Relaxed structures: amorphous SiO2/HfO2 with an oxide layer of 50% Ag and 50% C

Each slab has the added oxide between SiO2 below and HfO2 above. Learned potentials melted, quenched and relaxed it. DFT then relaxed only its middle, for up to 12 steps.

A slab (Ag4C4Hf24O106Si24), relaxed in r2SCAN:
162
Lattice="10.5 0 0 0 10.5 0 0 0 30" pbc="T T F"
O 3.448 8.718 5.469
O 0.634 7.739 5.624
O 6.03 9.548 5.599
O 8.596 8.468 5.957
O 4.009 0.845 6.065
O 7.993 0.663 6.23
Si 2.166 7.961 6.195
Si 4.506 9.771 6.18
O 9.42 3.087 6.349
O 9.349 5.873 6.441
O 2.666 6.396 6.421
Si 7.485 9.611 6.372
O 3.148 3.468 6.533
Si 9.773 7.464 6.513
O 10.472 0.589 6.615
Si 9.185 1.55 6.909
Si 3.411 1.947 7.128
Si 2.521 4.906 7.129
Si 9.834 4.478 7.154
O 0.948 4.583 7.303
O 1.863 9.152 7.309
Si 1.078 0.036 7.671
O 2.069 1.305 7.786
O 4.611 9.432 7.778
O 7.209 9.273 7.935
O 10.144 7.732 8.09
O 4.399 2.02 8.425
O 8.902 1.745 8.509
O 3.348 5.159 8.486
O 9.188 4.302 8.643
Si 5.838 8.989 8.733
O 0.243 10.16 9.011
O 5.655 7.423 9.121
Si 10.415 8.614 9.439
Si 9.112 2.968 9.578
Si 3.956 1.97 9.974
Si 3.32 4.882 10.068
O 5.943 9.821 10.12
O 3.132 3.31 10.336
O 9.077 8.402 10.321
O 3.008 0.762 10.529
O 10.477 2.947 10.473
O 1.142 8.246 10.466
O 4.744 5.382 10.611
Si 5.627 6.704 10.567
O 7.89 2.939 10.651
O 5.301 1.906 10.859
O 2.191 5.642 10.901
O 7.093 6.231 11.002
O 5.136 7.885 11.608
Si 6.021 9.248 11.637
Si 8.914 8.351 11.942
Si 2.545 0.77 12.104
Si 0.275 2.906 12.088
Si 1.196 8.527 12.086
O 7.514 9.084 12.198
Si 7.901 2.966 12.285
Si 5.3 1.44 12.402
O 1.255 1.666 12.383
Si 1.935 5.575 12.519
O 10.228 9.082 12.545
O 2.269 9.701 12.479
Si 7.475 5.99 12.576
O 8.862 6.867 12.62
O 0.854 4.33 12.659
O 5.426 10.33 12.669
O 9.361 2.462 12.778
O 7.846 4.462 12.824
O 1.374 7.096 12.843
O 3.751 1.561 12.939
O 6.636 2.163 12.961
O 3.253 5.406 13.416
O 6.253 6.354 13.521
Hf 4.617 6.245 14.664
O 8.166 7.934 14.935
Ag 10.002 6.609 14.996
Ag 4.884 9.609 15.102
O 3.526 7.745 15.398
O 7.912 2.231 15.603
C 7.886 3.396 15.685
O 7.887 4.553 15.695
O 4.314 1.466 15.776
C 3.275 2.011 15.842
O 2.237 2.503 15.838
O 4.902 4.917 15.983
O 6.203 7.691 16.04
C 7.496 7.941 15.98
O 0.159 4.878 16.158
O 8 8.228 17.143
Ag 6.288 1.058 17.245
Ag 10.293 8.375 17.164
C 10.187 4.765 17.297
Hf 3.043 8.1 17.344
O 1.741 9.62 17.575
O 4.652 9.37 17.758
O 6.603 3.268 17.874
O 10.222 3.593 17.908
O 9.6 5.756 17.916
O 1.698 6.744 17.915
Hf 5.183 4.796 17.963
O 3.913 3.23 18.174
O 4.5 6.741 18.154
Hf 6.284 7.878 18.471
O 6.946 5.976 18.649
O 9.868 10.025 18.87
O 6.712 10.073 18.863
Hf 1.291 9.975 19.526
O 2.942 0.839 19.672
Hf 8.725 6.097 19.747
O 2.912 8.533 19.652
Hf 4.543 10.035 19.655
Hf 6.793 2.828 19.76
Hf 9.944 3.007 19.811
Hf 1.954 6.584 19.843
O 8.079 7.99 19.825
O 8.398 1.605 19.906
Hf 3.502 2.965 20.024
O 2.735 4.765 20.038
Hf 8.325 9.99 19.994
O 8.254 4.184 20.085
O 5.322 4.215 20.191
O 0.478 1.371 20.336
O 5.365 1.398 20.327
O 0.112 4.966 20.305
O 0.454 8.054 20.325
O 5.454 8.344 20.32
O 1.7 2.979 21.941
O 6.95 2.968 21.942
O 1.703 6.467 21.936
O 6.952 6.471 21.939
O 1.702 9.97 21.94
O 6.953 9.965 21.941
O 4.425 2.968 22.135
O 9.673 2.973 22.132
O 4.427 6.468 22.132
O 9.676 6.471 22.129
O 4.427 9.967 22.132
O 9.678 9.973 22.135
Hf 0.291 1.224 22.425
Hf 5.541 1.218 22.426
Hf 0.293 4.722 22.422
Hf 5.542 4.719 22.425
Hf 0.294 8.219 22.42
Hf 5.545 8.217 22.425
Hf 2.957 2.97 23.523
Hf 8.207 2.97 23.525
Hf 2.958 6.467 23.521
Hf 8.21 6.468 23.522
Hf 2.958 9.967 23.523
Hf 8.208 9.968 23.524
O 1.664 1.225 23.894
O 4.104 1.216 23.948
O 6.914 1.219 23.895
O 1.665 4.725 23.898
O 4.107 4.718 23.949
O 6.916 4.722 23.895
O 9.357 4.72 23.948
O 1.666 8.219 23.892
O 4.107 8.217 23.949
O 6.917 8.22 23.899
O 9.358 8.218 23.945
O 9.355 1.221 23.95

A slab (Ag4C4Hf24O106Si24), relaxed in r2SCAN:
162
Lattice="10.5 0 0 0 10.5 0 0 0 29" pbc="T T F"
O 6.463 9.793 5.021
O 0.962 0.732 5.074
O 8.982 10.395 5.082
O 3.79 0.089 5.302
O 9.45 2.54 5.322
O 8.366 7.775 5.259
O 7.145 3.904 5.402
O 9.337 5.275 5.631
Si 7.912 9.303 5.6
Si 9.97 1.032 5.682
O 4.889 5.607 5.705
O 4.597 8.189 5.749
Si 2.286 0.317 5.938
O 4.737 3.018 5.945
Si 5.062 9.721 5.859
Si 8.681 3.822 5.969
Si 5.747 4.28 6.136
Si 9.066 6.73 6.313
Si 4.341 6.861 6.61
O 0.046 7.358 6.644
O 1.889 9.407 6.65
O 2.49 1.681 6.812
O 2.732 6.909 6.955
Si 3.699 2.698 7.134
Si 1.471 7.931 7.207
O 7.829 9.237 7.233
O 9.979 0.842 7.298
O 5.452 10.163 7.398
O 8.748 3.639 7.589
O 8.011 6.479 7.573
O 3.157 4.156 7.675
O 6.177 4.528 7.687
O 5.326 6.929 7.919
O 0.675 4.201 8.313
Si 6.609 5.971 8.294
Si 6.807 9.943 8.288
O 4.516 2.015 8.353
O 7.727 0.767 8.715
Si 9.391 0.75 8.8
O 1.259 8.13 8.767
Si 9.759 3.692 8.868
Si 2.148 4.202 8.937
O 9.736 2.184 9.506
Ag 6.877 2.812 9.556
O 9.939 9.94 9.569
O 2.374 2.782 9.701
O 6.428 9.267 9.674
Si 3.917 2.306 9.874
O 2.392 5.417 9.941
O 6.809 5.961 9.869
O 9.319 4.754 9.982
Si 0.381 8.649 10.009
O 4.815 3.629 10.307
O 9.978 7.369 10.458
O 4.122 8.752 10.824
O 3.994 1.2 11.003
Si 9.746 5.89 11.104
O 1.438 9.103 11.107
Si 5.67 9.1 11.136
Si 6.871 6.298 11.48
Si 2.222 5.515 11.579
O 0.603 5.334 11.828
O 6.443 7.816 11.773
Si 2.82 8.569 11.827
Si 4.836 4.03 11.937
O 8.388 5.998 11.979
O 2.665 6.96 12.023
O 5.83 5.267 12.143
O 5.849 10.423 12.072
O 3.269 4.428 12.239
O 0.99 1.239 12.394
Si 4.804 1.142 12.487
O 9.176 1.147 12.495
C 10.333 1.189 12.471
O 5.469 2.673 12.54
O 3.063 9.275 13.181
O 3.982 1.074 13.81
O 0.582 9.386 14.353
Hf 2.376 0.085 14.654
O 9.743 7.671 14.933
C 0.378 8.267 14.903
O 5.165 4.983 14.967
O 1.413 1.68 15.227
O 7.849 2.936 15.279
C 8.011 4.089 15.317
C 4.048 4.99 15.29
O 8.145 5.26 15.289
O 1.345 7.6 15.502
O 2.916 5.004 15.556
O 3.01 9.785 16.243
O 0.145 4.428 16.356
Hf 10.317 6.32 16.657
Hf 1.232 2.812 16.835
Ag 8.201 8.78 16.854
Ag 4.786 1.366 17.34
O 3.096 2.806 17.433
O 0.128 9.08 17.363
Hf 2.172 8.39 17.453
O 8.76 6.691 17.79
O 1.228 6.635 17.935
O 0.184 1.673 18.043
O 3.913 7.436 17.993
O 8.286 10.491 18.34
O 8.363 3.379 18.629
O 5.282 3.49 18.642
O 5.277 10.317 18.819
Hf 10.223 10.291 18.872
O 1.385 3.831 19.028
O 1.914 9.809 18.956
Hf 3.399 3.499 19.356
Hf 10.063 3.233 19.583
Hf 5.02 6.952 19.551
O 6.676 5.643 19.742
Hf 8.328 6.876 19.739
O 6.703 8.19 19.68
Hf 6.836 3.517 19.814
Hf 3.579 10.35 19.822
Hf 7.064 10.303 19.848
Ag 1.542 6.35 20.083
O 3.994 5.264 20.238
O 9.389 8.706 20.183
O 6.621 1.629 20.346
O 3.714 1.764 20.302
O 9.484 5.184 20.305
O 9.726 1.449 20.361
O 4.088 8.527 20.415
O 2.76 3.381 21.944
O 8.013 3.393 21.923
O 2.763 6.879 21.937
O 8.015 6.891 21.921
O 2.76 10.392 21.937
O 8.013 10.398 21.923
O 0.038 3.392 22.136
O 5.285 3.391 22.127
O 0.041 6.894 22.128
O 5.287 6.89 22.117
O 0.037 10.393 22.133
O 5.283 10.393 22.121
Hf 4.165 1.641 22.423
Hf 9.422 1.644 22.415
Hf 4.168 5.139 22.422
Hf 9.424 5.144 22.411
Hf 4.17 8.64 22.414
Hf 9.425 8.643 22.412
Hf 1.503 3.388 23.528
Hf 6.757 3.394 23.508
Hf 1.505 6.889 23.522
Hf 6.756 6.893 23.503
Hf 1.505 10.389 23.524
Hf 6.754 10.394 23.506
O 2.796 1.634 23.901
O 5.605 1.643 23.942
O 8.044 1.647 23.88
O 0.353 5.144 23.948
O 2.795 5.138 23.896
O 5.605 5.147 23.942
O 8.045 5.147 23.875
O 0.354 8.641 23.95
O 2.797 8.635 23.885
O 5.605 8.643 23.936
O 8.044 8.644 23.873
O 0.353 1.641 23.952

A slab (Ag4C4Hf24O106Si24), relaxed in r2SCAN:
162
Lattice="10.5 0 0 0 10.5 0 0 0 30" pbc="T T F"
O 3.967 4.629 5.4
O 3.258 1.998 5.635
O 1.226 3.705 5.691
O 4.621 7.228 5.733
Si 2.859 3.557 5.995
O 6.643 5.344 6.063
Si 5.016 5.669 6.147
O 9.304 4.615 6.443
O 6.356 9.007 6.397
O 9.648 1.973 6.464
O 8.404 7.239 6.501
O 3.869 9.921 6.452
O 8.76 9.915 6.624
Si 10.417 3.417 6.674
Si 4.815 8.59 6.667
Si 8.084 5.656 6.828
Si 3.644 0.997 6.882
Si 7.81 8.662 7.029
Si 8.967 0.831 7.412
O 5.014 1.647 7.471
O 2.965 3.715 7.606
O 4.716 5.544 7.725
O 2.458 1.23 8.024
O 7.546 1.38 7.97
O 0.539 3.223 8.193
O 4.599 8.04 8.196
O 2.336 6.853 8.38
O 8.011 5.58 8.456
Si 6.07 1.26 8.618
Si 2.073 2.758 8.559
Si 3.93 6.607 8.623
O 9.85 0.458 8.707
O 7.625 8.585 8.663
O 5.637 10.237 8.986
O 10.43 6.488 9.18
O 0.984 8.976 9.272
Si 1.245 7.385 9.461
Si 9.048 5.809 9.682
Si 6.552 9.136 9.752
O 5.996 2.186 9.933
Si 0.108 10.195 9.882
O 2.475 3.067 10.078
O 4.062 6.023 10.117
O 9.307 4.374 10.394
O 5.808 7.972 10.6
O 0.851 0.906 10.677
O 8.442 6.792 10.817
O 7.204 10.064 10.903
O 1.872 7.168 10.962
O 9.675 9.496 11.002
Si 3.157 6.278 11.442
Si 5.965 2.557 11.514
Si 2.903 3.33 11.629
O 4.502 3.176 11.805
O 7.263 3.482 11.837
Si 8.846 3.876 11.875
O 2.599 4.879 12.018
Si 0.569 1.547 12.156
O 9.812 2.603 12.232
Si 5.617 7.746 12.211
Si 8.444 6.722 12.441
Si 6.746 10.349 12.436
O 6.065 1.287 12.51
O 1.958 2.321 12.515
O 4.172 7.045 12.467
Si 9.491 9.566 12.607
O 8.968 5.22 12.841
O 6.872 6.918 12.842
O 5.671 9.22 12.899
O 0.173 0.177 13.046
O 9.383 7.963 13.013
O 8.156 10.255 13.216
O 0.953 6.682 15.052
O 4.274 3.43 15.276
Ag 0.726 0.165 15.448
C 10.357 6.775 15.422
O 0.938 2.599 15.666
Ag 3.315 1.487 15.78
O 9.256 6.868 15.767
C 4.245 4.509 15.887
O 3.111 5.099 16.22
O 5.404 5.075 16.247
Ag 3.096 7.629 16.18
O 6.586 10.066 16.215
O 8.876 10.102 16.224
O 2.548 9.86 16.306
Ag 5.971 7.369 16.436
C 7.731 0.002 16.588
C 0.478 3.235 16.607
O 9.897 3.924 16.607
O 7.707 0.812 17.658
O 1.143 3.252 17.811
O 7.592 6.124 18.01
O 0.673 0.704 18.142
O 4.198 0.763 18.127
O 0.616 8.684 18.134
O 4.342 8.73 18.067
O 4.214 3.559 18.241
O 7.594 3.606 18.188
O 0.664 5.833 18.16
O 4.193 6.099 18.265
O 7.677 8.88 18.315
Hf 2.44 10.077 18.306
Hf 2.527 4.909 18.405
Hf 5.886 4.878 18.436
Hf 9.247 4.944 18.355
Hf 5.867 10.076 18.412
Hf 9.525 9.999 18.459
Hf 0.737 2.151 19.63
Hf 4.2 2.179 19.655
Hf 7.69 2.309 19.685
Hf 0.68 7.367 19.658
Hf 4.18 7.484 19.716
Hf 7.644 7.456 19.7
O 6.068 1.093 19.758
O 9.339 1.089 19.772
O 2.444 1.087 19.869
O 2.422 6.321 19.932
O 9.367 6.353 19.865
O 9.528 3.644 19.959
O 5.962 6.322 19.951
O 2.481 8.85 20.035
O 2.353 3.616 20.059
O 5.943 3.612 20.147
O 5.872 8.899 20.13
O 9.488 8.873 20.151
O 0.685 2.49 21.778
O 4.19 2.49 21.783
O 7.687 2.492 21.781
O 0.688 7.739 21.778
O 4.189 7.74 21.781
O 7.683 7.741 21.783
O 0.689 5.015 21.973
O 4.191 5.017 21.974
O 7.684 5.018 21.975
O 0.688 10.267 21.973
O 4.19 10.267 21.974
O 7.686 10.269 21.973
Hf 2.44 3.901 22.261
Hf 5.937 3.9 22.265
Hf 9.437 3.901 22.263
Hf 2.438 9.153 22.26
Hf 5.938 9.15 22.264
Hf 9.437 9.152 22.262
Hf 0.689 1.24 23.363
Hf 4.19 1.236 23.365
Hf 7.689 1.238 23.365
Hf 0.689 6.487 23.362
Hf 4.19 6.487 23.365
Hf 7.687 6.486 23.367
O 2.434 2.533 23.735
O 5.942 2.531 23.741
O 9.44 2.531 23.738
O 2.435 7.781 23.731
O 5.938 7.78 23.739
O 9.44 7.778 23.732
O 2.441 0.091 23.786
O 5.939 0.088 23.792
O 9.437 0.089 23.788
O 2.441 5.339 23.788
O 5.936 5.337 23.796
O 9.437 5.337 23.789

A slab (Ag4C4Hf24O106Si24), relaxed in r2SCAN:
162
Lattice="10.5 0 0 0 10.5 0 0 0 30" pbc="T T F"
O 2.502 4.258 5.438
O 5.231 5.897 5.66
O 10.445 3.09 5.856
Si 3.899 4.96 6.087
O 7.493 2.953 6.281
O 7.966 6.501 6.316
O 4.702 3.563 6.415
Si 1.437 3.488 6.451
Si 9.06 3.06 6.796
Si 6.396 6.218 6.804
O 0.376 6.528 6.829
O 2.119 2.193 7.115
O 3.147 6.063 7.06
Si 6.14 3.351 7.164
Si 9.309 6.097 7.199
O 9.16 4.525 7.441
O 6.425 4.864 7.741
Si 1.668 5.991 7.75
O 5.918 7.503 7.659
O 9.197 1.808 7.83
O 1.319 4.409 7.81
O 5.834 2.175 8.233
O 5.696 10.062 8.398
O 3.481 0.656 8.479
O 9.209 6.753 8.648
Si 2.323 1.757 8.667
Si 6.169 8.598 8.819
Si 5.029 0.92 8.898
O 7.749 8.847 9.01
O 0.892 1.212 9.189
O 1.892 6.64 9.23
Si 9.854 1.72 9.312
Si 9.071 8.107 9.509
O 10.426 9.02 9.459
O 2.995 2.838 9.715
O 9.911 3.171 10.046
O 5.358 8.11 10.103
O 9.059 0.731 10.272
O 5.055 1.31 10.499
O 2.45 9.723 10.684
Si 1.46 6.351 10.805
Si 0.878 9.218 10.757
Si 3.869 2.369 11.011
O 0.265 5.297 11.014
O 8.867 7.694 11.045
Ag 7.245 1.182 11.088
O 0.974 7.752 11.429
Si 10.22 3.849 11.467
Si 5.437 7.65 11.634
O 4.592 3.588 11.711
O 5.61 6.038 11.661
O 2.645 5.823 11.773
O 2.944 1.488 11.958
O 0.59 10.366 11.958
Si 2.243 0.068 12.099
O 8.856 3.986 12.347
O 6.706 8.391 12.309
O 4.164 8.153 12.422
O 0.685 2.998 12.467
Si 8.191 7.816 12.475
Si 5.197 4.788 12.605
O 8.176 6.379 13.156
O 6.521 4.236 13.33
Si 8.016 4.815 13.439
Si 2.658 5.812 13.425
O 9.041 8.852 13.411
Ag 9.503 1.031 13.502
O 2.658 9.872 13.492
O 4.159 5.256 13.743
Si 3.481 8.498 13.855
Si 1.242 3.223 14.046
O 1.574 4.823 14.032
O 2.435 7.267 14.071
O 2.436 2.219 14.366
C 8.811 8.93 14.756
O 8.504 4.639 14.987
O 0.075 3.001 15.121
O 4.476 8.686 15.05
O 7.719 9.291 15.177
Ag 1.055 0.158 15.265
O 9.842 8.625 15.452
O 9.178 0.85 15.813
C 8.79 5.688 15.777
O 7.925 6.588 15.957
Ag 3.205 2.213 16.311
O 9.921 5.752 16.325
O 5.794 0.424 16.424
O 5.653 4.901 16.484
C 4.534 5.104 16.646
O 2.498 9.8 16.749
O 3.378 5.273 16.792
Hf 4.454 9.512 16.91
Hf 10.176 2.271 16.954
Hf 7.593 0.444 17.068
Hf 9.344 7.71 17.291
O 8.36 2.308 17.813
O 4.597 7.891 17.99
O 8.096 9.148 17.973
O 0.4 0.681 18.107
O 3.736 2.751 18.275
O 0.444 8.294 18.284
O 0.775 3.166 18.377
O 8.815 6.474 18.736
Hf 1.868 9.832 18.664
O 3.945 10.42 18.795
Hf 2.557 4.364 18.93
O 6.79 0.645 19.043
O 1.207 5.759 19.033
O 7.73 4.637 19.394
C 8.597 5.499 19.636
O 3.978 5.604 19.577
Hf 3.989 1.658 19.923
Hf 7.674 2.407 19.864
Hf 4.242 7.488 19.885
Hf 0.372 1.815 19.997
Hf 7.739 9.601 20.01
O 9.064 0.699 20.127
Hf 0.336 7.11 20.062
O 2.048 0.653 20.189
O 2.313 8.265 20.225
O 5.744 2.736 20.424
O 2.421 3.154 20.499
O 9.361 8.52 20.51
O 5.951 8.563 20.464
O 9.446 3.12 20.55
O 9.362 5.629 20.632
O 0.597 1.905 22.131
O 4.095 1.905 22.131
O 7.597 1.907 22.13
O 0.599 7.155 22.133
O 4.096 7.155 22.134
O 7.6 7.156 22.133
O 0.603 4.432 22.328
O 4.102 4.431 22.327
O 7.602 4.434 22.325
O 0.601 9.681 22.327
O 4.101 9.681 22.327
O 7.601 9.682 22.325
Hf 2.351 3.317 22.617
Hf 5.852 3.318 22.615
Hf 9.352 3.319 22.615
Hf 2.35 8.567 22.619
Hf 5.851 8.569 22.616
Hf 9.351 8.568 22.617
Hf 0.602 0.654 23.715
Hf 4.102 0.654 23.716
Hf 7.602 0.654 23.714
Hf 0.603 5.903 23.718
Hf 4.103 5.902 23.718
Hf 7.603 5.903 23.717
O 2.348 1.947 24.09
O 5.849 1.948 24.086
O 9.349 1.948 24.087
O 2.354 4.755 24.142
O 5.854 4.756 24.141
O 9.353 4.757 24.141
O 2.348 7.197 24.093
O 5.849 7.198 24.089
O 9.351 7.198 24.091
O 2.352 10.005 24.141
O 5.853 10.007 24.14
O 9.351 10.006 24.141

A slab (Ag4C4Hf24O106Si24), relaxed in r2SCAN:
162
Lattice="10.5 0 0 0 10.5 0 0 0 29" pbc="T T F"
O 4.016 4.548 5.05
O 9.2 5.596 5.122
O 5.059 8.904 5.13
O 1.372 5.433 5.169
O 3.246 7.139 5.229
O 6.581 5.103 5.256
O 7.426 7.683 5.295
O 5.934 2.507 5.413
O 7.062 10.428 5.368
O 8.515 2.015 5.517
O 2.529 9.743 5.508
Si 2.9 5.617 5.637
O 0.161 3.307 5.689
Si 5.436 4.038 5.721
Si 7.759 6.128 5.704
O 0.315 0.647 5.819
Si 0.003 4.905 5.843
Si 3.629 8.592 5.801
Si 6.535 8.962 5.797
Si 7.073 1.446 5.947
Si 9.963 1.967 6.219
Si 1.467 10.311 6.593
O 5.168 4.098 7.336
O 2.956 5.472 7.262
O 7.894 6.068 7.315
O 0.84 8.974 7.311
O 10.377 5.223 7.442
O 3.792 8.636 7.437
O 6.391 8.9 7.436
O 7.075 1.338 7.566
O 2.117 0.875 7.666
O 9.82 1.981 7.839
O 5.305 6.587 7.796
O 4.625 1.343 8.145
Si 4.356 5.309 8.061
Si 5.158 8.145 8.178
Si 9.157 5.873 8.294
Si 10.441 8.716 8.654
O 9.39 9.954 8.652
Si 6.096 1.619 8.799
O 9.656 7.32 8.781
Si 3.175 1.204 8.854
Si 9.856 0.949 9.114
O 6.502 3.054 9.478
O 8.582 4.913 9.485
O 4.048 5.287 9.626
O 3.135 2.523 9.847
O 5.047 8.345 9.758
O 0.757 0.774 9.905
O 3.117 10.461 9.896
O 6.131 0.525 10.003
O 0.886 8.736 9.971
O 8.756 1.449 10.179
Si 7.41 4.14 10.305
O 0.934 4.732 10.492
Si 1.721 9.978 10.619
O 6.357 5.218 10.892
Si 4.763 5.367 11.075
Si 4.419 8.354 11.241
Si 3.439 2.666 11.448
O 2.852 8.684 11.473
Si 5.816 0.547 11.579
O 8.076 3.428 11.609
C 0.793 4.992 11.621
Si 8.506 1.868 11.711
O 4.573 6.818 11.807
O 4.579 1.567 11.933
O 4.04 4.132 11.855
O 5.293 9.537 12.051
O 2.031 2.466 12.235
O 1.333 10.44 12.161
O 7.224 0.999 12.301
O 9.872 1.744 12.571
Si 0.95 1.38 12.818
O 0.663 5.273 12.752
Ag 1.602 8.023 13.107
Ag 3.647 9.871 13.884
O 1.197 1.241 14.386
O 0.185 7.48 14.555
O 8.476 5.141 14.755
O 6.231 8.777 15.285
C 9.355 4.937 15.499
C 10.363 8.15 15.562
C 5.711 7.844 15.744
O 0.18 9.412 15.74
O 3.225 10.045 16.01
Hf 1.33 0.638 16.245
O 10.233 4.681 16.249
O 5.171 6.908 16.174
O 9.686 7.587 16.504
Ag 8.274 0.967 16.59
O 2.843 1.924 16.898
O 10.386 1.891 16.922
O 6.078 1.529 17.101
Hf 4.418 0.453 17.401
Ag 2.75 8.032 17.393
O 4.888 9.128 18.099
O 1.19 9.98 18.096
O 8.51 9.772 18.19
O 1.482 4.33 18.321
O 8.299 4.255 18.302
Hf 10.07 8.527 18.361
Hf 10.138 3.154 18.465
O 4.854 3.657 18.524
Hf 6.785 2.689 18.689
Hf 2.888 2.863 18.684
O 1.147 7.207 18.771
O 3.514 0.981 19.158
O 8.784 1.925 19.264
O 9.046 7.182 19.372
O 1.141 2.015 19.491
O 3.589 6.593 19.712
O 6.259 6.559 19.65
O 6.446 1.201 19.809
Hf 4.944 8.293 19.848
Hf 1.669 0.085 19.934
Hf 8.104 0.083 19.94
Hf 1.551 5.647 19.855
Hf 8.228 5.557 19.885
Hf 4.915 5.096 19.961
O 10.168 4.582 20.249
O 10.236 9.655 20.322
O 3.069 4.133 20.42
O 6.69 4.058 20.411
O 3.157 9.223 20.459
O 6.66 9.163 20.479
O 1.407 0.138 22.074
O 4.91 0.137 22.071
O 8.406 0.137 22.076
O 1.408 5.386 22.062
O 4.91 5.387 22.061
O 8.408 5.386 22.061
O 1.408 2.857 22.261
O 4.905 2.858 22.262
O 8.406 2.858 22.262
O 1.408 8.112 22.266
O 4.907 8.11 22.265
O 8.408 8.111 22.266
Hf 3.157 3.971 22.545
Hf 6.656 3.973 22.544
Hf 10.158 3.972 22.543
Hf 3.158 9.223 22.556
Hf 6.657 9.225 22.557
Hf 10.158 9.225 22.558
Hf 1.407 6.633 23.648
Hf 4.907 6.633 23.648
Hf 8.407 6.632 23.648
Hf 1.407 1.388 23.656
Hf 4.907 1.386 23.655
Hf 8.406 1.39 23.657
O 3.161 0.089 24.03
O 6.655 0.091 24.032
O 10.158 0.092 24.033
O 3.158 5.337 24.018
O 6.66 5.338 24.018
O 10.157 5.337 24.018
O 3.155 2.531 24.076
O 6.655 2.533 24.074
O 10.157 2.534 24.073
O 3.156 7.777 24.078
O 6.655 7.778 24.076
O 10.157 7.778 24.077

A slab (Ag4C4Hf24O106Si24), relaxed in r2SCAN:
162
Lattice="10.5 0 0 0 10.5 0 0 0 30" pbc="T T F"
O 4.233 2.712 5.545
O 6.726 3.791 5.475
O 1.91 1.123 5.935
O 9.252 4.657 5.971
O 4.84 5.424 6.139
Si 5.255 3.833 6.16
O 0.233 6.815 6.288
O 0.331 9.541 6.31
Si 3.357 1.663 6.461
Si 7.985 3.82 6.503
O 4.16 0.255 6.689
O 8.288 2.269 6.822
O 8.543 8.26 6.764
Si 10.364 5.351 6.927
Si 10.164 8.204 6.923
Si 1.011 0.326 7.036
O 1.026 4.237 7.07
O 6.202 9.382 7.163
O 4.175 7.852 7.295
Si 4.406 6.244 7.505
Si 4.647 9.438 7.542
O 10.489 1.35 7.742
O 2.946 2.609 7.742
O 5.408 3.419 7.757
Si 7.622 9.087 7.817
O 7.623 4.59 7.893
O 3.037 5.492 7.896
Si 8.918 1.454 8.06
Si 2.288 4.052 8.071
O 8.337 10.475 8.153
O 1.908 10.267 8.26
O 9.9 5.67 8.459
O 10.433 8.205 8.538
Si 6.268 4.406 8.746
O 5.475 5.844 8.713
O 4.267 9.809 9.083
O 7.386 8.302 9.202
O 8.599 2.178 9.457
Si 10.288 6.881 9.465
Si 2.724 10.096 9.606
O 2.099 3.696 9.678
O 1.09 6.239 10.208
O 2.493 0.983 10.341
O 6.442 4.018 10.271
O 2.09 8.884 10.448
Si 2.705 2.531 10.683
O 9.33 7.532 10.65
Si 8.113 8.719 10.671
O 4.331 2.585 10.782
O 8.556 10.343 10.845
Si 8.444 1.506 10.966
Ag 5.054 7.604 11.079
Si 5.764 3.031 11.379
O 6.945 1.899 11.563
Si 1.544 5.816 11.72
O 9.627 2.317 11.764
O 7.223 8.294 11.911
O 1.812 2.661 12.036
O 3.028 5.139 11.973
Si 2.227 8.704 12.09
O 0.359 4.782 12.258
O 3.733 8.952 12.437
Si 0.342 3.138 12.508
O 1.566 7.235 12.485
O 5.358 3.88 12.694
O 1.133 9.765 12.714
Ag 8.862 6.658 12.877
Si 4.312 5.101 13.029
O 5.058 6.47 13.105
Ag 5.93 9.399 13.334
O 9.463 0.563 13.971
Si 0.244 10.025 14.002
O 0.188 2.905 14.104
O 10.144 8.511 14.358
O 3.639 4.686 14.503
Ag 6.552 6.829 14.535
O 5.191 0.271 14.773
Si 10.299 1.604 15.009
O 2.324 7.808 14.99
O 1.021 0.45 15.12
O 8.649 7.137 15.217
C 9.343 8.171 15.375
C 3.908 4.98 15.744
C 4.602 0.31 15.855
O 4.947 5.617 16.124
C 2.628 7.716 16.09
O 4.346 1.457 16.43
O 9.67 2.02 16.389
O 9.383 8.892 16.395
O 4.215 9.72 16.499
O 3.102 4.635 16.667
O 2.9 7.569 17.222
O 5.726 3.746 18.173
O 8.385 3.794 18.244
O 0.4 0.111 18.272
O 5.803 0.208 18.332
O 8.443 0.265 18.299
O 0.363 3.878 18.302
O 8.197 7.14 18.251
O 0.242 7.2 18.284
Hf 4.627 1.967 18.362
Hf 9.62 2.018 18.378
Hf 4.433 5.309 18.352
O 5.27 7.256 18.394
Hf 9.44 8.971 18.487
Hf 4.424 9.197 18.522
Hf 9.422 5.505 18.663
O 3.323 0.558 18.989
O 3.325 3.339 19.022
O 2.731 5.731 19.418
O 2.751 8.759 19.608
Hf 1.586 0.084 19.79
Hf 7.107 0.281 19.845
Hf 7.015 3.717 19.802
Hf 1.62 3.883 19.781
Hf 1.489 7.24 19.821
Hf 6.835 7.223 19.782
O 8.246 2.04 20.037
O 8.054 8.931 20.007
O 0.64 1.991 20.153
O 5.661 2.001 20.236
O 5.525 5.413 20.204
O 8.073 5.494 20.153
O 0.268 5.506 20.312
O 0.246 8.962 20.28
O 5.542 9.013 20.279
O 1.475 0.229 21.933
O 6.725 0.234 21.931
O 1.479 3.738 21.935
O 6.729 3.74 21.935
O 1.477 7.228 21.937
O 6.728 7.231 21.937
O 4.197 0.227 22.129
O 9.448 0.232 22.123
O 4.202 3.731 22.135
O 9.45 3.732 22.129
O 4.199 7.228 22.136
O 9.45 7.231 22.133
Hf 0.063 1.982 22.415
Hf 5.311 1.978 22.417
Hf 0.066 5.481 22.419
Hf 5.316 5.481 22.423
Hf 0.062 8.981 22.416
Hf 5.311 8.978 22.419
Hf 2.724 0.225 23.52
Hf 7.976 0.231 23.515
Hf 2.727 3.728 23.522
Hf 7.977 3.73 23.519
Hf 2.726 7.226 23.524
Hf 7.977 7.231 23.522
O 1.429 1.982 23.889
O 3.869 1.973 23.942
O 6.68 1.984 23.888
O 9.121 1.978 23.94
O 1.432 5.481 23.897
O 3.875 5.476 23.949
O 6.683 5.484 23.898
O 9.125 5.479 23.942
O 1.429 8.978 23.892
O 3.87 8.978 23.947
O 6.681 8.985 23.89
O 9.122 8.984 23.941
